Relaxed structures: I-42d CuBSe2(110) on P21/c La2SiO5(10-1)

2 cells of CuBSe2(110) on 1 of La2SiO5(10-1), with [1-10] along [010]; the film is strained by +0.6% and +0.4% in the plane and −0.2% along its normal. The learned potential PET-MAD placed the film on the substrate, for up to three pairs of terminations. DFT then relaxed up to 6 Å on each side of the interface, with the rest of the substrate held and the rest of the film rigid, and the same atoms of each slab alone.

The strained slab of I-42d CuBSe2(110) alone (20 B, 20 Cu and 40 Se atoms), relaxed in r2SCAN+rVV10:
80
Lattice="7.5015 0 0 0 9.6815 0 0 0 32" pbc="T T F"
Se 2.466 1.674 7.102
Se 6.215 6.516 7.101
Se 5.738 1.431 7.784
Se 1.986 6.272 7.785
Cu 0.449 2.395 8.026
Cu 4.199 7.236 8.025
B 3.92 2.364 8.176
B 0.168 7.205 8.176
Cu 2.38 0.652 9.244
Cu 6.132 5.494 9.243
Se 4.045 4.035 9.311
Se 0.293 8.875 9.311
B 6.044 0.329 9.501
B 2.293 5.17 9.501
Se 0.541 4.032 9.692
Se 4.292 8.873 9.692
Se 6.182 1.581 11.19
Se 2.431 6.422 11.19
B 0.355 2.814 11.362
Cu 4.146 2.791 11.357
Cu 0.395 7.632 11.357
B 4.106 7.655 11.362
Se 2.071 1.607 11.492
Se 5.821 6.448 11.492
Se 0.2 4.025 13.04
Se 3.951 8.866 13.04
B 2.251 0.395 13.212
Cu 5.997 0.389 13.211
Cu 2.247 5.23 13.211
B 6.001 5.236 13.212
Se 4.301 4.027 13.382
Se 0.55 8.867 13.382
Se 2.425 1.605 14.9
Se 6.176 6.446 14.9
Cu 0.374 2.809 15.074
B 4.124 2.815 15.072
Cu 4.125 7.649 15.074
B 0.374 7.655 15.072
Se 5.826 1.604 15.241
Se 2.075 6.444 15.241
Se 3.951 4.025 16.763
Se 0.2 8.866 16.763
Cu 2.247 0.389 16.933
B 6.001 0.395 16.934
B 2.251 5.236 16.934
Cu 5.997 5.23 16.933
Se 0.55 4.027 17.104
Se 4.301 8.867 17.104
Se 6.176 1.605 18.623
Se 2.425 6.446 18.623
B 0.374 2.815 18.794
Cu 4.125 2.809 18.796
Cu 0.374 7.649 18.796
B 4.124 7.655 18.794
Se 2.075 1.604 18.963
Se 5.826 6.444 18.963
Se 0.204 4.037 20.501
Se 3.954 8.878 20.501
B 2.241 0.396 20.641
Cu 6.032 0.374 20.643
Cu 2.281 5.215 20.643
B 5.992 5.237 20.641
Se 4.316 3.994 20.817
Se 0.566 8.835 20.817
Se 2.41 1.615 22.309
Se 6.161 6.456 22.309
B 4.164 2.747 22.512
B 0.413 7.588 22.512
Se 5.92 1.597 22.695
Cu 0.47 3.042 22.703
Se 2.169 6.438 22.695
Cu 4.221 7.883 22.703
B 2.096 4.816 23.883
Cu 6.104 4.811 23.949
Cu 2.354 9.652 23.949
B 5.847 9.657 23.883
Se 3.896 3.86 24.229
Se 0.145 8.7 24.229
Se 0.613 4.074 24.865
Se 4.364 8.915 24.865
